Zn3Al3Sb2AsSe3 (Cm)

Zn3Al3Sb2AsSe3 was modelled from ZnAlAsSe (R3m; itself a constructed crystal) by replacing 66.7% of the As by Sb in an ordered pattern.

The geometry is from HSE06 (our DFT code, 420 eV cutoff) under symmetry constraints. Values from r2SCAN (our DFT code) and the machine-learned potential PET-MAD-S 1.6 follow a separate relaxation.

Computing times, on virtual CPUs of a shared AMD EPYC server
Method | k-points | One run
HSE06 (our DFT code) | 4×5×5 | 3.7 min on 6 CPUs
r2SCAN (our DFT code) | 4×5×5 | 3 min on 1 CPU
r2SCAN+D3(BJ)-ATM (our DFT code) | 4×5×5 | 1.7 min on 1 CPU
DSH (VASP) | 2×3×3 | not given
PET-MAD-S 1.6 | n/a | under 1 s on 1 CPU
One run is the wall time to compute the 12-atom cell from scratch, at fixed geometry with those k-points, plus any analysis of its bands, orbitals and charges, which differs between methods. One run of DSH (VASP) leaves out the run for its permittivity.

Spin-orbit coupling is left out of the properties listed below, though the crystal holds Sb.

Property | HSE06 | r2SCAN | PET-MAD-S 1.6
Band gap (eV) | 1.41 | 1.04 | n/a
Formation energy (eV/atom) | −0.618 | −0.597 | −0.594
Volume per atom (Å³) | 25.22 | 25.02 | 25.09
Bulk modulus (GPa) | n/a | n/a | 54

In HSE06 the gap is direct in this ordered cell. vdW-DF3-opt2 typically makes a semiconductor's gap 1.2 eV too narrow. VdW-DF3-opt2 in the program Quantum ESPRESSO disagrees on the band gap, giving 0.43 eV. PBEsol in our DFT code disagrees on the band gap, giving 0.47 eV.

At 0 K, PBEsol in our DFT code finds no imaginary vibration at the zone centre.

The crystal is monoclinic (Cm). Its primitive cell in fractional coordinates:
a, b, c = 7.14, 7.206, 7.208 Å; α, β, γ = 119.99°, 80.35°, 109.6°
Al 0.5004 0.5019 0.0185
Al 0.5004 0.8168 0.6482
Al 0.5018 0.1826 0.3333
Zn 0.0179 0.0056 0.9996
Zn 0.0179 0.3394 0.6671
Zn 0.9977 0.6656 0.3333
Sb 0.6312 0.8764 0.9982
Sb 0.6312 0.2115 0.6684
As 0.6286 0.5425 0.3333
Se 0.1376 0.3822 0.0059
Se 0.1376 0.7097 0.6608
Se 0.1383 0.0461 0.3333